Relaxed structures: Mn3Sn2

Films of Mn3Sn2 with (10-11) faces were cut to different thicknesses. Each has the bulk's composition, and bare surfaces. The in-plane lattice was held at the bulk's, and all atoms relaxed.

Mn3Sn2 (R-3m), spin-polarized, not the ground state, relaxed in r2SCAN (doubtful):
{"group": "R-3m", "cell": {"a": 5.658, "c": 20.665}, "sites": [["Mn", "18h", 0.0042, 0.5021, 0.1107], ["Sn", "6c", 0, 0, 0.1102], ["Sn", "6c", 0, 0, 0.3316]]}

The (10-11) surface of Mn3Sn2 (R-3m), 4.5 Å film, spin-polarized, not the ground state, relaxed in PBEsol (doubtful):
10
Lattice="5.2895 0 0 -2.6447 6.5266 0 0 0 16.5661" pbc="T T F"
Sn 0 2.103 6.283
Mn 2.645 2.272 6.867
Sn 0 6.151 7.445
Mn -1.25 3.88 7.867
Mn 1.25 3.88 7.867
Mn 1.25 1.575 8.699
Mn 4.039 1.575 8.699
Sn 2.645 5.83 9.121
Mn 2.645 3.183 9.699
Sn 0 3.351 10.283

The (10-11) surface of Mn3Sn2 (R-3m), 4.5 Å film, spin-polarized, not the ground state, relaxed in r2SCAN (doubtful):
10
Lattice="5.6572 0 0 -2.8286 7.079 0 0 0 16.5661" pbc="T T F"
Sn 0 2.249 6.374
Mn 2.829 2.225 6.441
Sn 0 6.657 7.543
Mn -1.435 4.27 7.674
Mn 1.435 4.27 7.674
Mn 1.435 1.647 8.892
Mn 4.222 1.647 8.892
Sn 2.829 6.339 9.023
Mn 2.829 3.692 10.125
Sn 0 3.668 10.192

The (10-11) surface of Mn3Sn2 (R-3m), 8.9 Å film, spin-polarized, not the ground state, relaxed in PBEsol (doubtful):
20
Lattice="5.2895 0 0 -2.6447 6.5266 0 0 0 21.0198" pbc="T T F"
Sn 0 2.055 6.334
Mn 2.645 2.359 6.867
Sn 0 6.222 7.39
Mn -1.313 3.85 7.882
Mn 1.313 3.85 7.882
Mn 1.338 1.648 8.749
Mn 3.951 1.648 8.749
Sn 2.645 5.887 8.951
Mn 2.645 3.32 9.96
Sn 0 3.627 10.179
Sn 2.645 0.756 10.841
Mn 0 1.063 11.06
Sn 2.645 5.023 12.068
Mn 1.307 2.736 12.271
Mn 3.983 2.736 12.271
Mn 1.331 0.533 13.137
Mn 3.958 0.533 13.137
Sn 0 4.687 13.629
Mn 0 2.024 14.153
Sn 2.645 2.328 14.686

The (10-11) surface of Mn3Sn2 (R-3m), 8.9 Å film, spin-polarized, not the ground state, relaxed in r2SCAN (doubtful):
20
Lattice="5.6572 0 0 -2.8286 7.079 0 0 0 21.0198" pbc="T T F"
Sn 0 2.292 6.176
Mn 2.829 2.237 6.312
Sn 0 6.646 7.283
Mn -1.429 4.27 7.567
Mn 1.429 4.27 7.567
Mn 1.409 1.63 8.649
Mn 4.249 1.63 8.649
Sn 2.829 6.331 8.896
Mn 2.829 3.687 9.941
Sn 0 3.714 9.984
Sn 2.829 1.04 11.035
Mn 0 1.067 11.079
Sn 2.829 5.502 12.123
Mn 1.42 3.124 12.371
Mn 4.237 3.124 12.371
Mn 1.4 0.485 13.453
Mn 4.258 0.485 13.453
Sn 0 5.187 13.737
Mn 0 2.517 14.708
Sn 2.829 2.462 14.844

The (10-11) surface of Mn3Sn2 (R-3m), 17.8 Å film, spin-polarized, not the ground state, relaxed in PBEsol (doubtful):
40
Lattice="5.2895 0 0 -2.6447 6.5266 0 0 0 29.9272" pbc="T T F"
Sn 0 1.981 6.38
Mn 2.645 2.319 6.868
Sn 0 6.2 7.43
Mn -1.325 3.839 7.855
Mn 1.325 3.839 7.855
Mn 1.366 1.638 8.786
Mn 3.923 1.638 8.786
Sn 2.645 5.888 8.952
Mn 2.645 3.319 9.936
Sn 0 3.626 10.141
Sn 2.645 0.779 10.952
Mn 0 1.068 11.056
Sn 2.645 5.078 11.964
Mn 1.284 2.772 12.271
Mn 4.005 2.772 12.271
Mn 1.262 0.553 13.214
Mn 4.028 0.553 13.214
Sn 0 4.782 13.491
Mn 0 2.246 14.382
Sn 2.645 2.535 14.532
Sn 2.645 6.231 15.395
Mn 0 6.52 15.546
Sn 0 3.984 16.436
Mn 1.383 1.687 16.714
Mn 3.907 1.687 16.714
Mn -1.284 5.994 17.656
Mn 1.284 5.994 17.656
Sn 2.645 3.688 17.963
Mn 2.645 1.171 18.871
Sn 0 1.46 18.976
Sn 0 5.14 19.786
Mn 2.645 5.447 19.991
Sn 2.645 2.878 20.975
Mn 1.278 0.601 21.141
Mn 4.011 0.601 21.141
Mn -1.325 4.927 22.072
Mn 1.325 4.927 22.072
Sn 0 2.566 22.497
Mn 2.645 6.447 23.06
Sn 2.645 0.258 23.548
